Relaxed structures from a DFT study of Cl on As's site in GaAlAs2 (P-4m2)

They can include metastable forms and reference structures, such as a clean host or a free molecule. Learned potentials proposed many of the starting structures, and made any amorphous part.

A periodic cell (Al24As47ClGa24, charge -2), relaxed in r2SCAN:
96
Lattice="8.0284 0 -11.3381 4.0142 12.0426 -5.6691 8.0284 4.0142 11.3381" pbc="T T T"
Al 10.052 6.045 -14.163
As 13.973 12.249 -12.95
As 10.021 8.046 -12.741
As 9.92 11.953 -12.619
Ga 12.061 12.072 -11.395
Ga 12.05 8.049 -11.341
Ga 8.023 8.071 -11.297
Ga 7.944 11.977 -11.212
Ga 8.575 3.86 -10.841
As 12.023 6.04 -9.917
As 8.042 6.093 -9.886
As 12.038 10.072 -9.934
As 16.057 14.039 -9.915
As 7.929 10.006 -9.798
Cl 7.53 1.234 -9.567
Al 9.746 2.344 -8.907
Al 6.038 6.04 -8.508
Al 10.02 6.122 -8.462
Al 10.02 10.084 -8.512
Al 14.046 10.055 -8.514
As 6.036 4.002 -7.116
As 10.008 4.066 -7.119
As 10.073 8.113 -7.054
As 14.062 8.059 -7.075
As 10.093 12.066 -7.064
As 14.062 12.056 -7.084
As 6.019 8.003 -7.05
As 6.091 12.156 -7.034
Ga 8.036 4.042 -5.665
Ga 12.011 4.013 -5.658
Ga 8.038 8.056 -5.667
Ga 16.058 12.036 -5.652
Ga 8.075 12.099 -5.665
Ga 4.019 7.948 -5.616
Ga 12.063 8.063 -5.629
Ga 12.088 12.031 -5.623
As 8.027 2.022 -4.258
As 4.013 2.002 -4.236
As 4.027 5.944 -4.233
As 12.066 6.046 -4.232
As 8.05 6.052 -4.238
As 3.993 9.943 -4.201
As 12.11 10.031 -4.157
As 16.058 10.039 -4.211
As 8.031 10.07 -4.248
As 12.021 14.059 -4.22
As 16.032 14.055 -4.231
Al 2.03 2.048 -2.805
Al 6.034 2.023 -2.827
Al 10.034 2.02 -2.842
Al 10.059 6.042 -2.818
Al 6.038 6.056 -2.835
Al 10.037 10.039 -2.83
Al 6 10.11 -2.842
Al 14.031 14.041 -2.807
Al 18.048 14.047 -2.82
Al 14.056 6.092 -2.749
Al 14.124 9.937 -2.685
As 6.071 4.048 -1.432
As 10.017 4.021 -1.413
As 2.06 4.067 -1.442
As 13.948 4.069 -1.42
As 10.085 8.042 -1.39
As 6.04 8.079 -1.429
As 14.056 12.03 -1.4
As 9.998 12.053 -1.43
As 14.304 7.972 -1.175
Ga 7.916 12.114 -0.099
Ga 4.065 4.032 -0.045
Ga 8.035 4.019 0.018
Ga 12.008 4.025 0.017
Ga 8.045 8.044 0.006
Ga 12.149 8.036 0.008
Ga 12.022 12.066 -0.015
As 3.979 2.059 1.421
As 8.008 6.035 1.441
As 8.002 10.091 1.373
As 12.039 10.056 1.428
As 12.013 14.059 1.394
As 11.982 6.029 1.452
Al 5.989 6.054 2.839
Al 10.007 10.067 2.819
Al 5.974 2.033 2.851
Al 9.996 6.026 2.87
Al 10.058 14.08 2.883
Al 13.838 5.902 3.009
Al 13.899 14.101 2.982
As 10.017 8.051 4.249
As 5.99 4.05 4.252
As 10.014 4.013 4.277
As 10.034 12.033 4.275
Ga 12.022 14.895 4.842
Ga 7.995 4.024 5.674
Ga 8.035 8.03 5.711
Ga 12.048 7.988 5.654
As 8.026 6.02 7.129

A periodic cell (Al12As23ClGa12), relaxed in r2SCAN:
48
Lattice="-4.0142 -8.0284 -5.6691 4.0142 -8.0284 5.6691 -8.0284 4.0142 5.6691" pbc="T T T"
Cl -4.515 -6.722 -3.977
Al -1.968 -10.047 -2.725
Al -6.313 -6.141 -2.663
As -2.074 -7.832 -1.614
As -6.025 -4.037 -1.465
As -2.061 -3.947 -1.464
As -6.118 -8.124 -1.314
As -1.784 -12.055 -1.248
Ga -3.986 -8.008 -0.051
Ga -0.083 -7.963 -0.11
Ga -3.923 -12.035 -0.045
Ga -0.049 -4.074 -0.022
Ga -8.03 -4.035 0
Ga -4.026 -4.026 -0.014
As -4.012 -10.029 1.381
As -0.023 -9.949 1.358
As -8.05 -6.024 1.431
As -4.007 -6.017 1.399
As 0.011 -6.036 1.416
As -8.03 -1.997 1.361
As -4.044 -2.024 1.414
As 0.005 -2.131 1.495
Al -10.216 -1.659 2.455
Al -6.02 -10.002 2.801
Al -2.002 -10.043 2.781
Al 1.942 -9.954 2.799
Al -6.014 -5.993 2.803
Al -1.998 -6.018 2.811
Al -6.053 -1.999 2.827
Al 2.01 -5.935 2.895
Al -2.057 -2.044 2.853
As -6.028 -12.026 4.234
As -5.942 -7.996 4.172
As -1.954 -8.038 4.197
As -6.036 -3.998 4.222
As -6.058 0.004 4.243
As 1.963 -8 4.252
As -1.989 -4.043 4.258
Ga -8.068 3.607 5.488
Ga -3.948 -8.041 5.583
Ga -0.019 -8.047 5.693
Ga -4.025 -4.03 5.663
Ga -4.097 -0.043 5.748
Ga -7.401 -8.159 6.166
As -4.063 -6.044 7.061
As -0.083 -6.019 7.072
As -4.049 -2.053 7.123
Al -2.076 -6.026 8.486

A periodic cell (Al12As23ClGa12), relaxed in r2SCAN:
48
Lattice="-4.0142 -8.0284 -5.6691 4.0142 -8.0284 5.6691 -8.0284 4.0142 5.6691" pbc="T T T"
Al -5.923 -6.413 -3.161
As -5.971 -4.259 -1.638
As -2.015 -7.995 -1.457
As -1.997 -12.049 -1.411
As -6.039 -8.155 -1.432
As -1.922 -3.958 -1.375
Ga -8.025 -4.093 -0.15
Ga -4.035 -4.06 -0.099
Ga -4.04 -8.07 -0.017
Ga -0.612 0.171 0.579
As -7.897 -2.065 1.335
As -4.04 -10.085 1.415
As 0.019 -9.911 1.415
As -8.01 -6.036 1.387
As -3.985 -6.038 1.354
As 0.025 -5.981 1.428
As -3.975 -2.053 1.354
As 0.004 -2.043 1.49
Cl 0.602 -13.32 1.554
Al -2.019 -10.165 2.789
Al -2.006 -6.098 2.8
Al -10.006 -6.008 2.822
Al -5.978 -5.982 2.754
Al -5.938 -1.999 2.799
Al -6.041 -10.114 2.879
Al -2.01 -2.156 2.86
Al -9.727 -1.919 2.914
As -2.052 -8.13 4.174
As -5.929 -7.992 4.154
As 1.946 -8.024 4.25
As -6.006 -4.005 4.214
As -6.001 0.001 4.235
As -2.019 -4.138 4.26
As -6.243 -11.984 4.454
Ga -7.932 -7.625 5.42
Ga -0.094 -8.045 5.621
Ga -8.015 -3.916 5.636
Ga -3.982 -8.031 5.676
Ga -0.015 -4.066 5.692
Ga -4.022 -4.045 5.672
Ga -7.968 0.041 5.703
Ga -4.009 -0.038 5.676
As -0.079 -6.064 7.101
As -4.007 -6.031 7.1
As -4.01 -2.042 7.092
Al -5.995 -6.001 8.509
Al -5.998 -2.027 8.51
Al -2.059 -5.929 8.62

A periodic cell (Al12As23ClGa12), relaxed in r2SCAN:
48
Lattice="-4.0142 -8.0284 -5.6691 4.0142 -8.0284 5.6691 -8.0284 4.0142 5.6691" pbc="T T T"
Cl -4.436 -6.779 -3.803
Al -1.96 -10.047 -2.702
Al -6.299 -6.132 -2.617
As -2.058 -7.843 -1.583
As -2.072 -3.963 -1.467
As -6.027 -4.027 -1.431
As -6.129 -8.125 -1.275
As -1.778 -12.064 -1.231
Ga -0.077 -7.974 -0.085
Ga -3.914 -12.033 -0.022
Ga -3.978 -8.015 -0.03
Ga -0.056 -4.084 -0.018
Ga -8.034 -4.029 0.028
Ga -4.02 -4.025 0.007
As -3.999 -10.032 1.406
As -0.01 -9.949 1.379
As -8.051 -6.026 1.448
As -3.999 -6.017 1.415
As 0.018 -6.039 1.433
As -8.069 -1.994 1.389
As -4.049 -2.03 1.444
As 0.005 -2.14 1.512
Al -10.288 -1.668 2.44
Al -6.013 -9.997 2.812
Al -1.988 -10.04 2.805
Al 1.957 -9.962 2.815
Al -6.009 -5.989 2.811
Al -1.99 -6.018 2.829
Al -6.073 -2.004 2.844
Al 2.013 -5.944 2.915
Al -2.057 -2.037 2.878
As -6.011 -12.028 4.236
As -5.934 -7.989 4.177
As -1.945 -8.036 4.222
As -6.033 -4.002 4.241
As 1.976 -8.003 4.284
As -1.976 -4.041 4.275
As -6.057 0 4.257
Ga -8.041 3.573 5.478
Ga -3.949 -8.045 5.599
Ga -0.011 -8.059 5.721
Ga -4.017 -4.031 5.674
Ga -4.106 -0.053 5.778
Ga -7.452 -8.16 6.126
As -4.047 -6.046 7.073
As -0.049 -6.023 7.089
As -4.048 -2.064 7.147
Al -2.054 -6.033 8.495

A periodic cell (Al12As23ClGa12, charge -1, atomic moments summing to 0.5 μB), relaxed in r2SCAN:
48
Lattice="-4.0142 -8.0284 -5.6691 4.0142 -8.0284 5.6691 -8.0284 4.0142 5.6691" pbc="T T T"
Cl -4.02 -5.864 -3.189
Al -2.105 -10.013 -2.94
Al -6.2 -6.017 -2.55
Al -1.829 -5.998 -2.501
As -2.052 -12.055 -1.612
As -6.052 -8.112 -1.371
As -1.956 -8.125 -1.386
As -6.094 -3.942 -1.319
As -1.941 -3.903 -1.338
Ga -3.987 -8.045 -0.008
Ga -8.137 -4.007 0.02
Ga -4.002 -3.99 0.01
Ga 0.032 -8.27 0.052
Ga 0.024 -3.923 0.11
As 0.026 -10.407 1.309
As -3.937 -10.079 1.346
As -0.03 -6.135 1.305
As -0.026 -1.755 1.277
As -8.065 -6.039 1.396
As -3.992 -6.019 1.379
As -8.139 -1.988 1.43
As -4.036 -2.002 1.439
Al -5.934 -10.062 2.73
Al 1.917 -6.081 2.731
Al -1.921 -10.094 2.767
Al -1.974 -6.07 2.795
Al -6.014 -6.008 2.761
Al -6.077 -2.009 2.836
Al -1.95 -2.015 2.765
As -6.019 -12.043 4.139
As 1.999 -8.067 4.117
As -5.967 -8.032 4.091
As -1.981 -8.081 4.212
As -6.028 -4.045 4.219
As -1.974 -4.038 4.185
As -6.049 0.006 4.234
Ga -8.034 -8.687 5.314
Ga -8.049 -11.473 5.518
Ga 0.063 -8.071 5.609
Ga -4.024 -8.041 5.599
Ga -3.986 -4.029 5.606
Ga 0.063 -4.041 5.581
Ga -4.061 -0.054 5.683
As -3.987 -6.048 7.025
As 0.095 -6.049 7.043
As -4.019 -2.056 7.077
Al -6.04 -6.064 8.403
Al -1.97 -6.034 8.45

A periodic cell (Al12As23ClGa12, charge -1, atomic moments summing to 0.5 μB), relaxed in r2SCAN:
48
Lattice="-4.0142 -8.0284 -5.6691 4.0142 -8.0284 5.6691 -8.0284 4.0142 5.6691" pbc="T T T"
Al -2.28 -6.338 -3.211
Al -2.055 -10.167 -2.819
Al -6.393 -5.989 -2.5
As -2.04 -4.186 -1.6
As -2.067 -8.104 -1.48
As -1.95 -12.134 -1.402
As -6.068 -8.101 -1.375
As -6.098 -3.932 -1.273
Ga -0.079 -4.088 -0.089
Ga -3.943 -4.02 -0.064
Ga -3.969 -12.073 -0.01
Ga -0.039 -8.053 -0.029
Ga -4.012 -8.044 -0.001
Ga -8.085 -3.97 0.05
Ga -11.492 -3.856 0.428
As -3.977 -10.064 1.389
As 0.044 -10.048 1.415
As 0.027 -6.056 1.4
As -8.068 -6.031 1.42
As -3.976 -6.009 1.369
As -0.003 -2.11 1.384
As -8.112 -1.969 1.418
As -4.021 -2.03 1.399
Cl -0.483 -13.488 2.125
Al -5.996 -5.987 2.741
Al -5.979 -10.07 2.784
Al -1.979 -10.064 2.818
Al -1.979 -6.046 2.808
Al -6.058 -2.023 2.799
Al -1.998 -2.04 2.796
Al 2.044 -10.036 2.897
Al 2.025 -6.137 2.884
As -5.871 -8 4.073
As -5.954 -12.078 4.156
As -1.925 -8.047 4.225
As -6.038 -4.027 4.209
As -1.982 -4.037 4.228
As -6.044 -0.027 4.217
As 2.252 -8.052 4.403
Ga -7.837 -8.017 5.547
Ga 0.131 -8.067 5.626
Ga -3.957 -8.027 5.617
Ga -4.006 -4.024 5.635
Ga -4.074 -0.041 5.702
As -4.032 -6.031 7.049
As -0.029 -6.066 7.075
As -4.019 -2.05 7.098
Al -2.036 -6.058 8.458

A periodic cell (Al12As23ClGa12, charge +2), relaxed in HSE06:
48
Lattice="-4.0142 -8.0284 -5.6691 4.0142 -8.0284 5.6691 -8.0284 4.0142 5.6691" pbc="T T T"
Al -6.092 -6.018 -2.719
Al -1.935 -6.02 -2.723
As -2.045 -12.042 -1.45
As -2.024 -8.05 -1.407
As -6.006 -8.047 -1.415
As -6.003 -3.994 -1.397
As -2.027 -3.989 -1.41
Ga -4.029 -12.015 0.016
Ga -4.02 -8.028 0.028
Ga -8.021 -4.031 0.021
Ga -4.011 -4.015 0.041
As -4.011 -10.03 1.433
As -8.022 -6.036 1.408
As -3.996 -6.028 1.429
As -0.001 -6.022 1.425
As -8.073 -2.01 1.411
As -4.042 -2.008 1.434
As -0.003 -9.996 1.456
As -0.02 -2.055 1.451
Cl 0 -14.035 1.669
Al -6.04 -10.033 2.801
Al -10.019 -6.004 2.807
Al -6.011 -6.003 2.812
Al -2 -6.021 2.847
Al -6.054 -2.015 2.841
Al -2.048 -2.015 2.845
Al -2.028 -10.029 2.856
As -5.978 -12.041 4.213
As -5.972 -8.034 4.222
As 1.967 -8.025 4.22
As -6.02 -4.021 4.24
As -1.997 -4.016 4.245
As -6.019 -0.001 4.23
As -2.001 -8.026 4.255
Ga -8.02 -7.661 5.416
Ga -8.024 3.636 5.411
Ga -3.992 -8.016 5.688
Ga -0.014 -8.05 5.69
Ga -8.014 -3.983 5.656
Ga -4.007 -4.013 5.651
Ga -8.016 -0.034 5.652
Ga -4.022 -0.004 5.655
As -3.982 -6.009 7.076
As 0.061 -6.017 7.066
As -4.01 -2.01 7.064
Al -5.983 -6.034 8.475
Al -1.966 -6.043 8.476
Al -5.997 -2.005 8.465

A periodic cell (Al12As23ClGa12, charge +1, net moment 1 μB), relaxed in HSE06:
48
Lattice="-4.0142 -8.0284 -5.6691 4.0142 -8.0284 5.6691 -8.0284 4.0142 5.6691" pbc="T T T"
Al -6.105 -5.993 -2.672
Al -1.92 -6.002 -2.666
As -2.046 -12.072 -1.481
As -5.995 -8.055 -1.417
As -2.011 -8.072 -1.416
As -6.029 -3.973 -1.356
As -1.988 -3.975 -1.373
Ga -4.007 -12.036 0.01
Ga -4.003 -8.033 0.022
Ga -8.062 -4.023 0.018
Ga -4.001 -4.009 0.039
As -3.999 -10.041 1.42
As 0.013 -10.041 1.428
As -8.024 -6.042 1.405
As -3.989 -6.029 1.425
As 0.002 -6.035 1.407
As -8.093 -2.009 1.422
As -4.027 -2.008 1.437
As -0.004 -2.013 1.393
Cl 0 -13.783 1.899
Al -6.022 -10.079 2.8
Al -2.009 -10.043 2.841
Al -10.044 -6.025 2.781
Al -6.009 -6.023 2.803
Al -1.986 -6.034 2.843
Al -6.05 -2.023 2.833
Al -1.998 -2.02 2.817
As -5.982 -12.085 4.183
As -5.973 -8.058 4.203
As 1.994 -8.078 4.176
As -1.989 -8.043 4.249
As -6.017 -4.037 4.231
As -1.983 -4.019 4.236
As -6.017 -0.014 4.224
Ga -8.03 -7.704 5.394
Ga 0.038 -8.068 5.647
Ga -3.997 -4.024 5.643
Ga -4.018 -0.017 5.648
Ga -3.99 -8.026 5.674
Ga -8.008 -4.009 5.664
Ga -7.996 -0.006 5.683
As -3.965 -6.027 7.063
As 0.091 -6.047 7.053
As -4.005 -2.022 7.06
Al -5.97 -6.055 8.463
Al -1.941 -6.054 8.464
Al -6.008 -2.059 8.459
Ga -4 -4.103 11.217

A periodic cell (Al12As23ClGa12), relaxed in HSE06:
48
Lattice="-4.0142 -8.0284 -5.6691 4.0142 -8.0284 5.6691 -8.0284 4.0142 5.6691" pbc="T T T"
Cl -4.012 -5.993 -3.223
Al -2.084 -9.981 -2.912
Al -6.213 -6.012 -2.525
Al -1.818 -5.994 -2.482
As -2.048 -12.044 -1.582
As -6.062 -8.099 -1.332
As -1.958 -8.111 -1.345
As -6.078 -3.927 -1.318
As -1.969 -3.891 -1.326
Ga -3.998 -8.026 0.022
Ga -8.113 -3.991 0.046
Ga -4.018 -3.983 0.043
Ga 0.039 -8.211 0.059
Ga 0.026 -3.817 0.071
As 0.037 -10.4 1.283
As -0.037 -6.025 1.297
As -0.009 -1.636 1.294
As -3.929 -10.064 1.365
As -8.065 -6.022 1.419
As -4.006 -6.011 1.422
As -8.126 -1.974 1.448
As -4.037 -1.986 1.463
Al -5.93 -10.053 2.741
Al 1.906 -6.048 2.742
Al -1.908 -10.077 2.77
Al -6.035 -6.008 2.8
Al -1.971 -6.03 2.806
Al -1.95 -1.97 2.78
Al -6.077 -1.999 2.857
As 1.95 -8.067 4.109
As -5.982 -8.048 4.133
As -5.992 -12.042 4.156
As -1.975 -8.06 4.205
As -6.027 -4.03 4.24
As -1.974 -4.002 4.191
As -6.043 0.025 4.25
Ga -8.063 -11.436 5.355
Ga -8.044 -8.632 5.361
Ga 0.031 -8.059 5.637
Ga -4.013 -8.036 5.606
Ga -3.985 -4.005 5.621
Ga 0.051 -4.021 5.6
Ga -4.068 -0.039 5.719
As -3.973 -6.034 7.028
As 0.095 -6.028 7.053
As -4.023 -2.047 7.111
Al -6.03 -6.077 8.389
Al -1.961 -6.036 8.449

A periodic cell (Al12As23ClGa12, charge -1, net moment 1 μB), relaxed in HSE06:
48
Lattice="-4.0142 -8.0284 -5.6691 4.0142 -8.0284 5.6691 -8.0284 4.0142 5.6691" pbc="T T T"
Cl -3.999 -5.815 -3.197
Al -6.199 -5.998 -2.564
Al -1.799 -5.975 -2.518
As -2.02 -12.03 -1.617
As -6.029 -8.096 -1.388
As -1.938 -8.105 -1.402
As -1.924 -3.873 -1.363
As -6.076 -3.913 -1.342
Ga -3.931 -12.044 -0.108
Ga -3.968 -8.017 -0.022
Ga -8.122 -3.982 0.001
Ga -3.986 -3.966 -0.014
Ga 0.044 -3.891 0.077
As 0.041 -10.391 1.272
As -3.921 -10.055 1.331
As 0 -6.085 1.284
As -0.008 -1.74 1.265
As -8.047 -6.015 1.381
As -3.969 -5.99 1.365
As -8.115 -1.958 1.404
As -4.021 -1.978 1.422
Al -1.897 -10.063 2.741
Al -5.919 -10.041 2.721
Al -10.115 -5.985 2.716
Al -5.996 -5.984 2.744
Al -1.935 -2.001 2.747
Al -1.947 -6.038 2.776
Al -6.062 -1.988 2.816
As -6.006 -12.027 4.126
As 2.025 -8.055 4.092
As -5.963 -8.008 4.074
As -1.96 -8.055 4.188
As -6.015 -4.019 4.205
As -1.962 -4.013 4.173
As -6.034 0.032 4.211
Ga -8.013 -8.672 5.352
Ga -8.033 -11.46 5.518
Ga 0.085 -8.056 5.579
Ga -4.013 -8.013 5.562
Ga -3.973 -4.005 5.596
Ga -7.979 -4.227 5.705
Ga -4.045 -0.027 5.664
As -3.964 -6.027 7.006
As 0.113 -6.033 7.013
As -4.001 -2.029 7.065
Al -6.027 -6.04 8.368
Al -1.943 -6.007 8.424
Al -6.086 -2.038 8.398

A periodic cell (Al12As23ClGa12, charge -2), relaxed in HSE06:
48
Lattice="-4.0142 -8.0284 -5.6691 4.0142 -8.0284 5.6691 -8.0284 4.0142 5.6691" pbc="T T T"
Cl -4.517 -6.782 -3.891
Al -1.993 -10.065 -2.709
Al -6.268 -6.128 -2.679
As -2.039 -7.824 -1.651
As -5.984 -4.02 -1.464
As -2.022 -3.994 -1.522
As -6.112 -8.106 -1.289
As -1.722 -12.053 -1.23
Ga -3.941 -7.986 -0.088
Ga -0.083 -7.992 -0.099
Ga -3.881 -12.054 -0.036
Ga -0.037 -4.074 0.001
Ga -8.001 -3.967 -0.019
Ga -3.96 -3.992 -0.045
As -3.946 -10.001 1.342
As 0.04 -9.975 1.356
As 0.033 -6.066 1.416
As -8.059 -5.982 1.434
As -3.977 -5.987 1.381
As -4.006 -2.003 1.415
As -8.035 -1.946 1.384
As 0.027 -2.105 1.514
Al -10.31 -1.687 2.377
Al -5.942 -9.956 2.78
Al -1.945 -10.031 2.769
Al -1.971 -6.017 2.819
Al -6 -5.943 2.778
Al -6.027 -1.958 2.82
Al 2.003 -9.894 2.878
Al 2.009 -5.936 2.919
Al -1.996 -2.024 2.86
As -5.953 -7.941 4.139
As -1.954 -8.035 4.213
As -6.03 -3.962 4.218
As -5.966 -11.847 4.271
As 1.978 -7.912 4.311
As -1.964 -4.029 4.263
As -6.034 0.02 4.26
Ga -8.011 2.839 4.862
Ga -3.968 -7.993 5.577
Ga 0.003 -7.989 5.702
Ga -4.005 -4.016 5.65
Ga -4.089 -0.035 5.775
Ga -7.481 -8.197 6.091
As -4.043 -6.005 7.059
As -0.13 -5.993 7.134
As -4.026 -2.048 7.151
Al -2.153 -5.906 8.629

A periodic cell (Al12As23ClGa12, charge +1, net moment 1 μB), relaxed in HSE06:
48
Lattice="-4.0142 -8.0284 -5.6691 4.0142 -8.0284 5.6691 -8.0284 4.0142 5.6691" pbc="T T T"
Cl -4.031 -6.311 -3.79
Al -6.116 -6.038 -2.675
Al -1.924 -6.033 -2.688
As -2.018 -12.003 -1.473
As -6.038 -8.063 -1.371
As -1.999 -8.057 -1.38
As -6.01 -3.974 -1.414
As -2.009 -3.963 -1.432
Ga -3.988 -12.007 -0.023
Ga -4.013 -8.019 0.034
Ga -8.027 -4.02 0.016
Ga -4.001 -3.993 0.008
As -3.998 -10.033 1.423
As 0.013 -10.024 1.394
As -8.027 -6.021 1.405
As -3.996 -5.992 1.408
As 0.001 -6.009 1.41
As -8.092 -1.99 1.401
As -4.048 -1.997 1.426
As -0.019 -2.014 1.435
Al -6.02 -9.987 2.798
Al -1.982 -10.011 2.816
Al -10.021 -5.993 2.812
Al -6.007 -5.985 2.802
Al -1.998 -6.008 2.833
Al -6.066 -1.995 2.832
Al -2.047 -2.003 2.839
As -5.98 -12.012 4.197
As -5.977 -7.985 4.181
As -1.993 -8.019 4.244
As 1.961 -8.003 4.2
As -6.032 -4.001 4.229
As -1.993 -4.006 4.241
As -6.027 0.023 4.221
Ga -8.035 3.673 5.392
Ga -8 -7.978 5.578
Ga -4.014 -8.003 5.642
Ga -4.015 -3.997 5.634
Ga -0.007 -8.036 5.681
Ga -8.007 -4.003 5.682
Ga -8.016 -0.007 5.66
Ga -4.046 -0.014 5.68
As -3.985 -6 7.058
As 0.07 -6.004 7.063
As -4.018 -2.014 7.079
Al -6.006 -6.009 8.442
Al -1.968 -6.016 8.459
Al -6.017 -1.96 8.474

A periodic cell (Al12As23ClGa12, charge -4), relaxed in HSE06:
48
Lattice="-4.0142 -8.0284 -5.6691 4.0142 -8.0284 5.6691 -8.0284 4.0142 5.6691" pbc="T T T"
Ga -3.731 -7.869 -5.13
Al -2.955 -6.299 -3.107
Al -2.019 -10.194 -2.788
Al -5.585 -6.196 -2.678
As -2.053 -4.167 -1.597
As -2.094 -8.079 -1.534
As -2.007 -12.223 -1.426
As -5.997 -4.062 -1.414
As -6.093 -8.196 -1.316
Ga -0.095 -7.948 -0.051
Ga -0.13 -4.059 -0.06
Ga -3.937 -3.989 -0.073
Ga -4.004 -8.126 0.002
Ga -8.021 -3.949 -0.026
Cl 0.548 -12.858 0.988
As -3.982 -6.017 1.338
As -3.969 -10.137 1.433
As -8.057 -6.027 1.376
As -0.022 -6.004 1.423
As -0.029 -2.149 1.424
As 0.044 -9.844 1.501
As -8.262 -2.07 1.547
As -4.01 -2.05 1.456
Al -5.981 -10.101 2.828
Al -2.025 -6.096 2.845
Al -5.999 -6.004 2.754
Al -6.116 -2.013 2.763
Al -1.949 -10.061 2.878
Al 1.963 -6.184 2.905
Al -1.988 -2.128 2.882
Al 2.022 -10.005 2.952
As -5.814 -8.028 4.058
As -6.054 -3.99 4.218
As -6.076 -0.029 4.23
As -6.029 -12.072 4.253
As -1.962 -8.067 4.324
As -2.013 -4.126 4.314
As 2.239 -8.056 4.456
Ga -7.974 -6.793 4.785
Ga -4.007 -8.141 5.728
Ga 0.127 -8.052 5.698
Ga 0.076 -4.151 5.709
Ga -4.055 -4.078 5.696
Ga -4.088 -0.075 5.715
As -4.008 -6.08 7.133
As -4.054 -2.082 7.146
As 0.233 -6.111 7.22
Al -1.908 -6.024 8.497

A periodic cell (Al12As23ClGa12, charge -3, net moment 1 μB), relaxed in HSE06:
48
Lattice="-4.0142 -8.0284 -5.6691 4.0142 -8.0284 5.6691 -8.0284 4.0142 5.6691" pbc="T T T"
Cl -4.863 -6.829 -4.134
Al -1.986 -10.068 -2.701
Al -6.335 -6.124 -2.713
As -2.017 -7.844 -1.627
As -5.962 -4.033 -1.466
As -1.927 -3.991 -1.5
As -1.774 -12.067 -1.253
As -6.103 -8.084 -1.288
Ga -0.078 -8.067 -0.065
Ga -3.933 -7.975 -0.084
Ga -3.906 -3.982 -0.076
Ga -3.91 -12.056 -0.028
Ga 0 -4.083 0.045
Ga -7.965 -3.931 0.004
Ga -8.081 -8.053 0.129
As 0.021 -10.087 1.339
As -3.941 -9.993 1.343
As 0.042 -6.1 1.42
As -3.965 -5.969 1.374
As -3.966 -1.994 1.404
As -7.97 -1.921 1.419
As -8.036 -5.967 1.452
As 0.047 -2.102 1.512
Al -10.259 -1.74 2.437
Al -1.936 -10.04 2.77
Al -5.915 -9.933 2.806
Al 1.96 -9.943 2.837
Al -1.963 -6.021 2.819
Al -5.974 -5.947 2.795
Al -5.974 -1.948 2.828
Al 2.007 -5.955 2.919
Al -1.973 -2.003 2.854
As -1.948 -8.04 4.215
As -5.968 -7.929 4.162
As -6.027 -3.958 4.226
As -1.976 -4.02 4.25
As -5.952 -11.801 4.324
As 1.946 -7.966 4.268
As -6.01 0.022 4.28
Ga -8.026 2.855 4.873
Ga -3.97 -7.992 5.577
Ga 0 -7.957 5.724
Ga -4.006 -4.002 5.651
Ga -7.589 -8.404 6.08
As -4.066 -5.999 7.047
As -0.249 -5.965 7.167
As -4.004 -2.043 7.174
Al -2.253 -5.878 8.701

A periodic cell (Al12As23ClGa12, charge +2), relaxed in DD-RSH-CAM:
48
Lattice="-4.0142 -8.0284 -5.6691 4.0142 -8.0284 5.6691 -8.0284 4.0142 5.6691" pbc="T T T"
Al -6.084 -6.019 -2.723
Al -1.944 -6.02 -2.73
As -2.051 -12.05 -1.453
As -2.029 -8.053 -1.42
As -5.994 -8.047 -1.417
As -6.008 -3.991 -1.411
As -2.019 -3.987 -1.42
Ga -4.033 -12.014 0.019
Ga -4.013 -8.024 0.036
Ga -8.014 -4.038 0.03
Ga -4.012 -4.014 0.028
As -4.02 -10.031 1.445
As -8.012 -6.043 1.426
As -3.997 -6.016 1.433
As 0 -6.027 1.441
As -8.082 -2.005 1.407
As -4.049 -2.022 1.447
As 0.002 -9.999 1.461
As -0.019 -2.04 1.456
Cl -0.002 -14.044 1.673
Al -6.053 -10.035 2.799
Al -2.027 -10.026 2.849
Al -10.017 -6.012 2.807
Al -6.003 -6.009 2.822
Al -2.004 -6.022 2.85
Al -6.066 -2.014 2.841
Al -2.049 -2.012 2.843
As -5.967 -12.034 4.214
As -5.971 -8.045 4.221
As -1.997 -8.028 4.249
As 1.952 -8.016 4.212
As -6.025 -4.019 4.233
As -2 -4.013 4.237
As -6.027 0 4.223
Ga -8.023 -7.678 5.423
Ga -8.028 3.652 5.404
Ga -4.011 -4.021 5.646
Ga -4.022 0.006 5.645
Ga -0.016 -8.062 5.698
Ga -3.989 -8.007 5.689
Ga -8.02 -3.984 5.656
Ga -8.017 -0.035 5.66
As -4.009 -2.006 7.047
As -3.971 -6.008 7.093
As 0.068 -6.019 7.066
Al -5.978 -6.027 8.476
Al -1.952 -6.037 8.482
Al -5.985 -2.003 8.459

A periodic cell (Al12As23ClGa12, charge +1, net moment 1 μB), relaxed in DD-RSH-CAM:
48
Lattice="-4.0142 -8.0284 -5.6691 4.0142 -8.0284 5.6691 -8.0284 4.0142 5.6691" pbc="T T T"
Al -6.096 -5.997 -2.683
Al -1.932 -6.003 -2.676
As -2.053 -12.078 -1.485
As -5.989 -8.056 -1.421
As -2.011 -8.071 -1.42
As -6.028 -3.977 -1.367
As -1.987 -3.973 -1.383
Ga -4.014 -12.038 0.013
Ga -4 -8.034 0.027
Ga -8.06 -4.026 0.018
Ga -4.001 -4.004 0.035
As 0.014 -10.054 1.444
As -3.999 -10.043 1.433
As -8.022 -6.044 1.413
As -3.994 -6.023 1.428
As 0.001 -6.039 1.41
As -8.096 -2.009 1.425
As 0.002 -1.994 1.399
As -4.029 -2.013 1.453
Cl -0.001 -13.777 1.887
Al -6.026 -10.084 2.8
Al -2.009 -10.042 2.846
Al -10.04 -6.027 2.789
Al -6.009 -6.026 2.809
Al -1.99 -6.033 2.84
Al -6.058 -2.021 2.835
Al -1.995 -2.019 2.818
As -5.981 -12.086 4.182
As -5.967 -8.066 4.195
As 1.992 -8.069 4.175
As -1.987 -8.039 4.243
As -6.017 -4.036 4.225
As -1.986 -4.019 4.228
As -6.021 -0.01 4.221
Ga -8.029 -7.715 5.392
Ga -3.998 -4.028 5.64
Ga -4.016 -0.013 5.645
Ga 0.036 -8.076 5.651
Ga -3.989 -8.028 5.675
Ga -8.008 -4.022 5.666
Ga -7.998 0.001 5.687
As 0.092 -6.051 7.054
As -3.961 -6.028 7.072
As -4.004 -2.021 7.058
Al -1.936 -6.054 8.464
Al -5.965 -6.049 8.466
Al -6.006 -2.057 8.454
Ga -4 -4.075 11.22
